Relaxed structures: Pb(111) on GeO2(110) (rutile structure)

The metal film is strained to fit the substrate, and the learned potential PET-MAD placed it. DFT then relaxed the substrate's upper half and the film's two nearest planes, with the rest of the film rigid.

The interface (30 Ge, 60 O and 32 Pb atoms), relaxed in r2SCAN+rVV10:
122
Lattice="-6.2192 0 0 0 -14.3431 0 0 0 30.9768" pbc="T T F"
O -3.109 -11.475 5.5
O -3.109 -8.607 5.5
O -3.109 -5.738 5.5
O -3.109 -2.869 5.5
O -3.109 -0.001 5.5
O -5.066 -12.909 6.584
Ge -3.109 -12.91 6.577
O -1.152 -12.909 6.583
O -5.066 -10.041 6.584
Ge -3.109 -10.041 6.577
O -1.152 -10.041 6.583
O -5.066 -7.172 6.584
Ge -3.109 -7.172 6.577
O -1.152 -7.172 6.583
O -5.066 -4.303 6.584
Ge -3.109 -4.304 6.577
O -1.152 -4.303 6.583
O -5.066 -1.435 6.584
Ge -3.109 -1.435 6.577
O -1.152 -1.435 6.583
Ge 0 -11.475 6.834
Ge 0 -8.606 6.834
Ge 0 -5.738 6.834
Ge 0 -2.869 6.834
Ge 0 0 6.834
O -3.11 -11.475 7.942
O -3.11 -8.606 7.942
O -3.11 -5.737 7.942
O -3.11 -2.869 7.942
O -3.11 0 7.942
O 0 -11.475 8.643
O 0 -8.606 8.643
O 0 -5.737 8.643
O 0 -2.869 8.643
O 0 0 8.643
O -4.318 -12.909 9.844
O -1.901 -12.909 9.844
Ge 0 -12.909 9.844
Ge -3.11 -11.475 9.844
O -4.318 -10.04 9.844
O -1.901 -10.04 9.844
Ge 0 -10.04 9.844
Ge -3.11 -8.606 9.844
O -4.318 -7.172 9.844
O -1.901 -7.172 9.844
Ge 0 -7.172 9.844
Ge -3.11 -5.737 9.844
O -4.318 -4.303 9.844
O -1.901 -4.303 9.844
Ge 0 -4.303 9.844
Ge -3.11 -2.869 9.844
O -4.318 -1.434 9.844
O -1.901 -1.434 9.844
Ge 0 -1.434 9.844
Ge -3.11 0 9.844
O -6.218 -11.476 11.056
O -6.218 -8.608 11.056
O -6.218 -5.737 11.059
O -6.218 -2.866 11.056
O -6.218 0.001 11.056
O -3.108 -11.473 11.765
O -3.108 -8.604 11.76
O -3.109 -5.737 11.751
O -3.108 -2.87 11.761
O -3.108 -0.001 11.765
Ge -6.216 -11.471 12.882
Ge -6.217 -8.602 12.886
Ge -6.216 -5.736 12.895
Ge -6.217 -2.87 12.885
Ge -6.216 0 12.88
O -5.043 -12.908 13.11
Ge -3.107 -12.907 13.061
O -1.17 -12.908 13.107
O -5.043 -10.039 13.104
Ge -3.106 -10.026 13.06
O -1.17 -10.039 13.103
O -5.043 -7.173 13.095
Ge -3.107 -7.157 13.059
O -1.17 -7.172 13.091
O -5.043 -4.3 13.096
Ge -3.107 -4.316 13.061
O -1.17 -4.301 13.092
O -5.043 -1.434 13.105
Ge -3.106 -1.446 13.06
O -1.17 -1.434 13.103
O -3.105 -11.464 14.2
O -3.103 -8.588 14.2
O -3.106 -5.738 14.202
O -3.103 -2.884 14.201
O -3.105 -0.007 14.2
Pb -3.13 -11.175 16.648
Pb -3.042 -7.682 16.584
Pb -0.071 -5.691 16.623
Pb -3.048 -3.721 16.598
Pb -3.138 -0.243 16.649
Pb -6.179 -12.866 16.686
Pb -6.165 -9.29 16.654
Pb -6.167 -2.105 16.666
Pb -5.233 -7.439 19.315
Pb -5.24 -3.951 19.324
Pb -5.283 -11.043 19.381
Pb -2.074 -9.273 19.441
Pb -2.106 -5.7 19.377
Pb -2.074 -2.113 19.449
Pb -5.285 -0.336 19.386
Pb -2.058 -12.866 19.478
Pb -4.189 -12.866 22.185
Pb -1.079 -11.073 22.185
Pb -4.189 -9.28 22.185
Pb -1.079 -7.487 22.185
Pb -4.189 -5.694 22.185
Pb -1.079 -3.902 22.185
Pb -4.189 -2.109 22.185
Pb -1.079 -0.316 22.185
Pb -0.042 -12.866 25.045
Pb -3.152 -11.073 25.045
Pb -0.042 -9.28 25.045
Pb -3.152 -7.487 25.045
Pb -0.042 -5.695 25.045
Pb -3.152 -3.902 25.045
Pb -0.042 -2.109 25.045
Pb -3.152 -0.316 25.045

The strained film alone (32 Pb atoms), relaxed in r2SCAN+rVV10:
32
Lattice="-6.2192 0 0 0 -14.3431 0 0 0 30.9768" pbc="T T F"
Pb -6.178 -12.858 16.718
Pb -3.087 -11.093 16.721
Pb -6.185 -9.278 16.712
Pb -3.076 -7.445 16.685
Pb -6.118 -5.688 16.684
Pb -3.089 -3.972 16.701
Pb -6.197 -2.117 16.714
Pb -3.091 -0.314 16.729
Pb -2.091 -12.868 19.339
Pb -2.087 -9.281 19.324
Pb -5.198 -7.483 19.332
Pb -2.087 -5.698 19.314
Pb -5.202 -3.905 19.336
Pb -2.091 -2.11 19.327
Pb -5.213 -0.32 19.346
Pb -5.21 -11.066 19.35
Pb -4.189 -12.866 22.185
Pb -1.079 -11.073 22.185
Pb -4.189 -9.28 22.185
Pb -1.079 -7.487 22.185
Pb -4.189 -5.694 22.185
Pb -1.079 -3.902 22.185
Pb -4.189 -2.109 22.185
Pb -1.079 -0.316 22.185
Pb -0.042 -12.866 25.045
Pb -3.152 -11.073 25.045
Pb -0.042 -9.28 25.045
Pb -3.152 -7.487 25.045
Pb -0.042 -5.695 25.045
Pb -3.152 -3.902 25.045
Pb -0.042 -2.109 25.045
Pb -3.152 -0.316 25.045

The substrate's slab alone (30 Ge and 60 O atoms), relaxed in r2SCAN+rVV10:
90
Lattice="-6.2192 0 0 0 -14.3431 0 0 0 30.9768" pbc="T T F"
O -3.109 -11.475 5.5
O -3.109 -8.607 5.5
O -3.109 -5.738 5.5
O -3.109 -2.869 5.5
O -3.109 -0.001 5.5
O -5.066 -12.909 6.584
Ge -3.109 -12.91 6.577
O -1.152 -12.909 6.583
O -5.066 -10.041 6.584
Ge -3.109 -10.041 6.577
O -1.152 -10.041 6.583
O -5.066 -7.172 6.584
Ge -3.109 -7.172 6.577
O -1.152 -7.172 6.583
O -5.066 -4.303 6.584
Ge -3.109 -4.304 6.577
O -1.152 -4.303 6.583
O -5.066 -1.435 6.584
Ge -3.109 -1.435 6.577
O -1.152 -1.435 6.583
Ge 0 -11.475 6.834
Ge 0 -8.606 6.834
Ge 0 -5.738 6.834
Ge 0 -2.869 6.834
Ge 0 0 6.834
O -3.11 -11.475 7.942
O -3.11 -8.606 7.942
O -3.11 -5.737 7.942
O -3.11 -2.869 7.942
O -3.11 0 7.942
O 0 -11.475 8.643
O 0 -8.606 8.643
O 0 -5.737 8.643
O 0 -2.869 8.643
O 0 0 8.643
O -4.318 -12.909 9.844
O -1.901 -12.909 9.844
Ge 0 -12.909 9.844
Ge -3.11 -11.475 9.844
O -4.318 -10.04 9.844
O -1.901 -10.04 9.844
Ge 0 -10.04 9.844
Ge -3.11 -8.606 9.844
O -4.318 -7.172 9.844
O -1.901 -7.172 9.844
Ge 0 -7.172 9.844
Ge -3.11 -5.737 9.844
O -4.318 -4.303 9.844
O -1.901 -4.303 9.844
Ge 0 -4.303 9.844
Ge -3.11 -2.869 9.844
O -4.318 -1.434 9.844
O -1.901 -1.434 9.844
Ge 0 -1.434 9.844
Ge -3.11 0 9.844
O 0 -11.475 11.044
O 0 -8.606 11.044
O 0 -5.737 11.044
O 0 -2.869 11.044
O 0 0 11.044
O -3.11 -11.475 11.745
O -3.11 -8.606 11.745
O -3.11 -5.737 11.745
O -3.11 -2.869 11.745
O -3.11 0 11.745
Ge 0 -11.475 12.852
Ge 0 -8.606 12.852
Ge 0 -5.738 12.852
Ge 0 -2.869 12.852
Ge 0 0 12.852
O -5.066 -12.909 13.103
Ge -3.109 -12.91 13.11
O -1.152 -12.909 13.103
O -5.066 -10.041 13.103
Ge -3.109 -10.041 13.11
O -1.152 -10.041 13.103
O -5.066 -7.172 13.103
Ge -3.109 -7.172 13.11
O -1.152 -7.172 13.103
O -5.066 -4.303 13.103
Ge -3.109 -4.304 13.11
O -1.152 -4.303 13.103
O -5.066 -1.435 13.103
Ge -3.109 -1.435 13.11
O -1.152 -1.435 13.103
O -3.11 -11.475 14.186
O -3.11 -8.607 14.186
O -3.11 -5.738 14.186
O -3.11 -2.869 14.186
O -3.11 -0.001 14.186

The strained film alone (32 Pb atoms), relaxed in r2SCAN+rVV10:
32
Lattice="-6.2192 0 0 0 -14.3431 0 0 0 30.9768" pbc="T T F"
Pb -6.21 -12.866 16.659
Pb -3.101 -11.073 16.659
Pb -6.21 -9.281 16.659
Pb -3.101 -7.488 16.659
Pb -6.21 -5.695 16.659
Pb -3.101 -3.902 16.659
Pb -6.21 -2.109 16.659
Pb -3.101 -0.316 16.659
Pb -2.097 -12.869 19.302
Pb -5.206 -11.076 19.302
Pb -2.097 -9.284 19.302
Pb -5.206 -7.491 19.302
Pb -2.097 -5.698 19.302
Pb -5.206 -3.905 19.302
Pb -2.097 -2.112 19.302
Pb -5.206 -0.319 19.302
Pb -4.171 -12.868 22.185
Pb -1.061 -11.076 22.185
Pb -4.171 -9.283 22.185
Pb -1.061 -7.49 22.185
Pb -4.171 -5.697 22.185
Pb -1.061 -3.904 22.185
Pb -4.171 -2.111 22.185
Pb -1.061 -0.318 22.185
Pb -0.025 -12.868 25.045
Pb -3.134 -11.076 25.045
Pb -0.025 -9.283 25.045
Pb -3.134 -7.49 25.045
Pb -0.025 -5.697 25.045
Pb -3.134 -3.904 25.045
Pb -0.025 -2.111 25.045
Pb -3.134 -0.318 25.045
